Crystal record: Li2PbCrO4 (I-42m)

Li2PbCrO4 was built from Li2SrCrO4 (I-42m; itself a constructed crystal) by replacing Sr by Pb.

How was it computed?
We optimised the atoms and lattice with plane-wave HSE06 in our DFT code, keeping the symmetry. For comparison we relaxed it with r2SCAN (our DFT code) and AM05+U (VASP; U = 3 eV on Cr d).

Computing times, on virtual CPUs of a shared AMD EPYC server
Method | k-points | One run
HSE06 (our DFT code) | 7×7×7 | 66 s on 6 CPUs
r2SCAN (our DFT code) | 7×7×7 | 65 s on 1 CPU
AM05+U (VASP) | 7×7×7 | not given
SCAN (VASP) | 7×7×7 | not given
OFR2 (VASP) | 7×7×7 | not given
LC-ωPBE (our DFT code) | 3×3×3 | 55 s on 1 CPU
RPA@r2SCAN (VASP) | n/a | not given
PBEsol+DMFT (w2dynamics) | 10×10×10 | not given
One run is the wall time to compute the 8-atom cell from scratch, at fixed geometry with those k-points, plus any analysis of its bands, orbitals and charges, which differs between methods. Semilocal runs correct the energies, forces and stresses of LC-ωPBE (our DFT code) for a coarse k-mesh, and a single run's time leaves them out. The RPA's time for a cell covers about twenty starts of its program, on the primitive cell and several k-meshes, which count as one run. DMFT's k-points and times are for primitive cells, which can have fewer atoms, and one run covers its bands and all the iterations of its loop.

Spin-orbit coupling is left out of the properties listed below, though the crystal holds Pb. Bulk Li2PbCrO4 was computed with parallel spins. At its relaxed geometry under PBEsol, the lower of two antiparallel starts ends within 15 meV per magnetic atom, so the true order is left open.

Where are the atoms?
The crystal is tetragonal (I-42m). Its primitive cell in fractional coordinates:
a, b, c = 5.102, 5.102, 5.102 Å; α, β, γ = 117.87°, 117.87°, 93.72°
Li 0.75 0.25 0.5
Li 0.25 0.75 0.5
O 0.5433 0.5433 0.384
O 0.4567 0.8407 0
O 0.1593 0.1593 0.616
O 0.8407 0.4567 0
Cr 0.5 0.5 0
Pb 0 0 0

What is known of its stability?
At 0 K, HSE06 finds it unstable against strain, though PBEsol in our DFT code finds no imaginary vibration at the zone centre. The RPA's numerical error is about 5 meV per atom in a crystal with a clear gap and 15 in one without (40 in a magnetic metal), or at times three times that, so it doesn't resolve smaller differences. Its formation energies count from magnetic elements whose own energies can be 0.1 to 0.2 eV per atom off. In RPA@r2SCAN (VASP), at the HSE06 geometry, this crystal's formation energy from the elements is −1.862 eV/atom.

What does the calculation predict?
Method | Band gap (eV) | Formation energy (eV/atom) | Spin moment per atom (μB) | Volume per atom (Å³)
HSE06 | 1.86 | −1.754 | 0.25 | 12.09
r2SCAN | 0.69 | −1.920 | 0.25 | 12.07
AM05+U | 0.46 | n/a | 0.25 | 12.06

LC-ωPBE typically makes a semiconductor's gap 4.5 eV too wide. The hybrid LC-ωPBE in our DFT code disagrees on the band gap, giving 7.19 eV. Dynamical mean-field theory (PBEsol+DMFT in w2dynamics; U = 5.7 eV and J = 0.7 eV on Cr d; a static U of 8 eV on O p) describes the paramagnet at 600 K. Such results depend on U and J, and a gap is typically 0.6 eV off. The paramagnet is an insulator, whose states are 68% Cr d just below the gap and 74% just above. It has a gap of about 1.2 eV and unscreened d moments of up to 1.9 μB.